Relaxed point defects in Cu6SnWS8 (P-4m2)

Each is one defect in a periodic cell, named by the atoms that it adds and removes. Nearby atoms may have rearranged, and its site needn't be the most stable one. Unless it was free, the lattice is the bulk crystal's, which may come from another functional.

W in place of one Cu atom (Cu23S32Sn4W5, charge +3), loosely relaxed in r2SCAN:
64
Lattice="-7.5672 -7.5672 0 7.5672 -7.5672 0 0 -7.5672 10.472" pbc="T T T"
Cu 1.842 -9.412 0.019
Cu -1.917 -5.716 0.009
Cu -5.724 -9.393 0.055
S -3.96 -5.849 1.131
S -3.773 -9.364 1.242
S 3.759 -9.388 1.186
S 3.813 -5.793 1.23
S -0.046 -9.382 1.341
S -0.016 -5.736 1.321
S -0.026 -1.882 1.348
S -0.055 -13.167 1.419
W 0.051 -15.182 2.635
Sn -3.757 -11.355 2.628
W -0.015 -7.552 2.639
Cu 3.784 -7.604 2.597
Cu 0.021 -3.827 2.59
Cu -0.03 -11.256 2.675
Sn 3.727 -11.301 2.665
Cu -3.813 -7.614 2.683
S -1.82 -15.131 3.819
S 1.847 -15.133 3.941
S 5.789 -11.366 3.933
S 1.851 -7.569 3.873
S -1.877 -7.523 3.906
S -5.773 -11.333 3.981
S 1.74 -11.344 4.046
S -1.781 -11.336 4.052
Cu -1.845 -13.292 5.209
Cu 5.638 -13.196 5.236
Cu 5.71 -9.452 5.164
Cu -1.866 -9.391 5.248
Cu 1.883 -5.672 5.188
Cu 1.865 -13.25 5.28
Cu -5.662 -9.469 5.265
Cu 1.826 -9.415 5.276
S -3.768 -13.373 6.425
S 3.802 -9.357 6.409
S 3.775 -13.339 6.499
S -3.76 -9.33 6.498
S -0.001 -5.74 6.511
S 0.01 -17.031 6.562
S -0.006 -13.311 6.596
S -0.001 -9.341 6.667
Cu -0.074 -19.004 7.818
Cu -3.622 -15.152 7.785
W 0.045 -15.17 7.844
Sn -3.679 -11.371 7.781
Cu -0.024 -11.363 7.846
Cu 3.815 -15.114 7.899
Sn 3.767 -11.322 7.854
W 0.033 -7.477 7.915
S -5.504 -15.211 9.065
S -1.783 -15.158 9.131
S 1.879 -15.141 9.123
S 5.727 -15.154 9.158
S 1.762 -11.304 9.245
S 1.741 -18.958 9.266
S -1.811 -18.903 9.25
S -1.781 -11.38 9.279
W 1.668 -20.913 10.393
Cu -1.839 -20.836 10.447
Cu -1.908 -17.005 10.466
Cu 1.901 -13.221 10.47
Cu -1.881 -9.443 10.466

W in place of one Cu atom (Cu23S32Sn4W5, charge +2, atomic moments summing to 0.9 μB), loosely relaxed in r2SCAN:
64
Lattice="-7.5672 -7.5672 0 7.5672 -7.5672 0 0 -7.5672 10.472" pbc="T T T"
Cu 5.677 -9.481 0.046
Cu -1.913 -9.447 0.01
Cu 1.836 -9.422 0.013
Cu 1.92 -5.71 0.018
Cu 1.875 -1.947 0.09
S -4.046 -5.85 1.003
S 3.737 -9.396 1.22
S 3.885 -5.794 1.198
S -3.763 -9.386 1.28
S -0.039 -9.406 1.341
S -0.035 -5.782 1.287
S -0.015 -1.896 1.374
S -0.072 -13.16 1.477
W 0.022 -15.191 2.642
Sn -3.709 -11.384 2.645
Sn 3.68 -11.402 2.574
Cu -3.841 -7.553 2.597
W -0.024 -7.57 2.64
Cu 3.766 -7.579 2.612
Cu 0.042 -3.89 2.578
Cu -0.007 -11.226 2.718
S -1.843 -15.119 3.87
S 1.843 -15.117 3.921
S 5.755 -11.416 3.861
S 1.837 -7.567 3.889
S -1.897 -7.539 3.88
S -5.753 -11.374 3.967
S 1.776 -11.361 4.07
S -1.76 -11.305 4.106
Cu 5.681 -9.518 5.122
Cu -1.874 -13.267 5.248
Cu 5.653 -13.223 5.224
Cu -5.635 -9.49 5.226
Cu 1.858 -5.689 5.244
Cu 1.841 -13.269 5.315
Cu 1.816 -9.412 5.287
Cu -1.706 -9.327 5.338
S 3.812 -9.384 6.406
S 0.005 -16.951 6.485
S -3.792 -13.371 6.468
S 3.786 -13.354 6.485
S -3.727 -9.347 6.458
S -0.021 -5.651 6.549
S -0.023 -13.237 6.638
S 0.091 -9.173 6.767
Cu -0.088 -18.858 7.779
Cu -3.61 -15.185 7.785
W 0.043 -15.136 7.828
Sn -3.684 -11.352 7.798
Sn 3.753 -11.348 7.847
Cu 0.019 -11.203 7.849
Cu 3.816 -15.141 7.865
W 0.062 -7.248 8.137
S -5.445 -15.331 9.109
S -1.767 -15.181 9.127
S 1.89 -15.155 9.103
S -1.815 -18.874 9.229
S 1.709 -18.926 9.21
S 5.672 -15.206 9.18
S -1.754 -11.369 9.261
S 1.77 -11.369 9.268
W 1.403 -20.981 10.195
Cu -1.69 -20.852 10.348
Cu -1.971 -13.288 10.447

W in place of one Sn atom (Cu24S32Sn3W5, charge +2), relaxed in r2SCAN:
64
Lattice="-7.5672 -7.5672 0 7.5672 -7.5672 0 0 -7.5672 10.472" pbc="T T T"
Cu 1.871 -13.246 -0.001
Cu 1.875 -9.474 0.013
Cu 1.867 -5.692 0.013
Cu 5.673 -5.694 0.011
Cu 1.861 -1.883 0.008
S -3.784 -9.323 1.234
S 3.781 -5.804 1.247
S 0.005 -13.303 1.337
S 3.794 -9.497 1.326
S -0.002 -9.409 1.342
S -0.017 -5.726 1.337
S -3.785 -5.635 1.326
S -0.022 -1.842 1.335
W 0.023 -15.14 2.625
Cu 0.011 -11.37 2.597
Sn -3.778 -11.343 2.618
W 3.798 -11.349 2.598
W 0.018 -7.566 2.621
Cu 3.833 -7.593 2.628
Cu -3.759 -7.531 2.626
Cu -0.043 -3.789 2.62
S -1.815 -15.141 3.905
S 1.877 -15.118 3.888
S 5.614 -11.357 3.925
S 1.955 -11.34 3.881
S -1.824 -7.557 3.895
S 1.881 -7.575 3.871
S -1.754 -11.356 4.004
S -5.812 -11.343 3.996
Cu 1.86 -17.004 5.234
Cu -1.892 -13.262 5.248
Cu 1.882 -13.236 5.227
Cu -1.892 -9.442 5.225
Cu 1.882 -9.439 5.225
Cu 5.657 -9.449 5.24
Cu 1.849 -5.693 5.219
Cu -1.898 -5.697 5.256
S -3.803 -13.345 6.453
S 3.773 -13.31 6.482
S 3.773 -9.365 6.488
S -3.789 -9.328 6.46
S -0.017 -16.989 6.573
S 0.005 -13.299 6.558
S 0.001 -9.422 6.558
S -0.008 -5.731 6.571
Cu -0.007 -18.94 7.835
Cu -0.01 -11.374 7.832
Sn -3.787 -11.338 7.817
Cu -3.788 -15.112 7.87
W 0.013 -15.139 7.854
Cu 3.773 -15.106 7.869
Sn 3.784 -11.34 7.907
W 0.009 -7.58 7.851
S 1.853 -15.154 9.141
S -5.714 -15.127 9.132
S -1.844 -15.116 9.12
S 5.72 -15.129 9.118
S 1.792 -18.922 9.224
S 1.76 -11.355 9.25
S -1.798 -11.348 9.219
S -1.759 -18.921 9.253
Cu -1.891 -9.439 10.443
Cu -1.891 -16.998 10.453
Cu -1.895 -13.243 10.466

Sn in place of one Cu atom (Cu23S32Sn5W4, charge +3), loosely relaxed in r2SCAN:
64
Lattice="-7.5672 -7.5672 0 7.5672 -7.5672 0 0 -7.5672 10.472" pbc="T T T"
Sn 1.878 -13.242 0.019
Cu -1.912 -9.458 0.002
Cu 1.815 -9.382 0.019
Cu 5.652 -9.444 0.003
Cu 1.869 -1.931 0.059
S 3.75 -9.328 1.223
S -3.782 -9.362 1.25
S -0.038 -9.4 1.346
S 3.769 -5.796 1.257
S 0.021 -5.734 1.331
S -0.031 -1.858 1.337
S -0.179 -13.26 1.398
S -3.632 -5.754 1.359
Sn -3.784 -11.356 2.631
Cu -0.025 -11.295 2.631
W 0.017 -7.562 2.622
Cu 0.02 -3.815 2.574
W -0.003 -15.194 2.653
Cu -3.748 -7.62 2.69
Cu 3.794 -7.562 2.676
Sn 3.789 -11.191 2.75
S -1.844 -15.138 3.908
S 1.849 -15.13 3.887
S 1.85 -7.578 3.899
S -1.815 -7.547 3.912
S -1.787 -11.363 4.019
S 1.743 -11.384 4.02
S -5.791 -11.343 3.995
S 5.844 -11.332 3.998
Cu 1.871 -17.016 5.23
Cu -1.905 -13.266 5.242
Cu 5.664 -13.229 5.22
Cu 1.838 -9.467 5.23
Cu -1.895 -9.435 5.203
Cu 5.657 -9.448 5.246
Cu 1.859 -5.677 5.221
Cu 1.881 -13.275 5.266
S -3.784 -9.312 6.449
S -3.807 -13.378 6.463
S 3.795 -13.334 6.472
S 3.756 -9.364 6.451
S -0.006 -16.975 6.558
S -0.014 -13.31 6.573
S -0.029 -9.429 6.563
S -0.011 -5.768 6.553
Sn -3.628 -11.335 7.735
Cu -0.065 -18.96 7.767
Cu -3.671 -15.162 7.842
Cu -0.003 -11.377 7.822
W -0.034 -7.599 7.833
W 0.018 -15.143 7.857
Cu 3.792 -15.103 7.872
Sn 3.775 -11.345 7.861
S 1.792 -18.779 9.103
S -5.637 -15.276 9.055
S -1.812 -15.162 9.144
S 5.725 -15.15 9.126
S 1.867 -15.116 9.114
S -1.781 -18.909 9.224
S 1.765 -11.348 9.228
S -1.759 -11.352 9.254
Cu -1.823 -13.285 10.434
Cu 5.579 -13.251 10.407
Cu 1.887 -13.235 10.47

Sn in place of one Cu atom (Cu23S32Sn5W4, charge +1), loosely relaxed in r2SCAN:
64
Lattice="-7.5672 -7.5672 0 7.5672 -7.5672 0 0 -7.5672 10.472" pbc="T T T"
Cu 5.652 -9.475 0.012
Cu -1.92 -5.66 -0.001
Cu 1.867 -5.669 0.012
Cu 1.885 -1.922 0.033
S -0.007 -13.756 1.174
S -0.022 -8.96 1.171
S -3.809 -5.773 1.241
S 3.788 -5.773 1.24
S -3.762 -9.34 1.252
S 3.758 -9.339 1.253
S -0.019 -5.579 1.313
S -0.011 -2.003 1.324
Sn 0.034 -11.344 2.286
Sn -3.826 -11.344 2.614
Sn 3.87 -11.343 2.611
W 0.004 -15.353 2.683
Cu -3.776 -7.541 2.651
Cu 3.798 -7.539 2.65
W 0.006 -7.356 2.683
Cu 0.015 -3.801 2.708
S -1.865 -15.142 3.905
S 1.887 -15.142 3.895
S -1.871 -7.542 3.904
S 1.895 -7.547 3.895
S -1.788 -11.342 4.05
S 5.786 -11.355 4.074
S -5.752 -11.348 4.074
S 1.841 -11.337 4.069
Cu -1.897 -16.992 5.245
Cu -1.886 -9.398 5.243
Cu 1.847 -16.986 5.255
Cu -1.886 -13.28 5.251
Cu 1.872 -13.286 5.26
Cu 1.861 -9.389 5.266
Cu -1.894 -5.706 5.267
Cu 1.878 -5.706 5.259
S -3.78 -13.342 6.487
S 3.781 -13.347 6.489
S -3.792 -9.342 6.477
S 3.783 -9.342 6.485
S -0.017 -16.979 6.597
S -0.007 -13.3 6.562
S -0.014 -9.432 6.575
S 0.002 -5.755 6.582
Cu 0.007 -18.953 7.809
Cu 0.005 -11.384 7.837
Cu -3.773 -15.116 7.884
W 0.012 -15.132 7.866
Cu 3.803 -15.124 7.887
Sn -3.784 -11.342 7.86
Sn 3.801 -11.346 7.863
W 0.014 -7.594 7.865
S -5.699 -15.2 9.118
S 5.73 -15.188 9.126
S -1.843 -15.089 9.118
S 1.869 -15.097 9.112
S -1.743 -18.931 9.242
S 1.761 -18.921 9.246
S 1.795 -11.356 9.227
S -1.778 -11.348 9.219
Cu -1.946 -16.997 10.394
Cu 1.903 -16.997 10.425
Cu -5.655 -13.288 10.405
Cu 5.622 -13.287 10.416

Sn in place of one W atom (Cu24S32Sn5W3, charge -2), loosely relaxed in r2SCAN:
64
Lattice="-7.5672 -7.5672 0 7.5672 -7.5672 0 0 -7.5672 10.472" pbc="T T T"
Cu 1.86 -9.452 0.006
S -0.01 -13.177 1.242
S -3.783 -9.35 1.229
S 3.776 -9.344 1.227
S -3.79 -5.76 1.217
S 3.768 -5.763 1.221
S -0.004 -1.97 1.24
S -0.007 -9.431 1.344
S -0.009 -5.719 1.327
Sn 0.007 -15.145 2.625
Cu 0.011 -11.37 2.604
Sn -3.775 -11.345 2.626
Sn 3.794 -11.34 2.621
W -0.001 -7.569 2.595
Cu -3.785 -7.54 2.63
Cu 3.786 -7.541 2.636
Cu 0.008 -3.806 2.593
S -1.83 -7.557 3.888
S 1.836 -7.556 3.872
S -1.967 -15.15 3.994
S 1.98 -15.149 4.006
S -5.782 -11.369 4.008
S -1.77 -11.353 4.008
S 5.798 -11.364 4.003
S 1.791 -11.332 4.009
Cu -1.893 -13.264 5.25
Cu 5.652 -13.257 5.243
Cu 1.88 -13.243 5.231
Cu -1.908 -9.437 5.215
Cu 1.861 -9.428 5.238
Cu 1.877 -17.045 5.255
Cu 5.668 -9.47 5.255
Cu 1.88 -5.695 5.255
S -3.786 -13.338 6.502
S 3.777 -13.339 6.498
S -3.773 -9.356 6.493
S 3.764 -9.352 6.497
S -0.011 -5.726 6.545
S -0.005 -16.959 6.582
S 0.004 -13.322 6.571
S -0.019 -9.427 6.554
Cu 0.009 -18.936 7.8
Cu 0.006 -11.375 7.811
W 0.007 -7.574 7.829
Cu -3.77 -15.121 7.903
W 0.018 -15.137 7.885
Cu 3.81 -15.127 7.897
Sn -3.77 -11.343 7.861
Sn 3.793 -11.345 7.863
S -5.732 -15.122 9.11
S -1.838 -15.132 9.146
S 1.881 -15.138 9.14
S 5.754 -15.124 9.123
S -1.766 -18.908 9.208
S 1.79 -18.9 9.205
S 1.789 -11.352 9.215
S -1.77 -11.348 9.215
Cu 1.862 -20.815 10.445
Cu 1.876 -9.428 10.449
Cu -1.886 -17.017 10.467
Cu 5.674 -17 10.452
Cu 1.856 -13.251 10.468
Cu -1.892 -13.242 10.467
Cu 5.667 -13.244 10.462
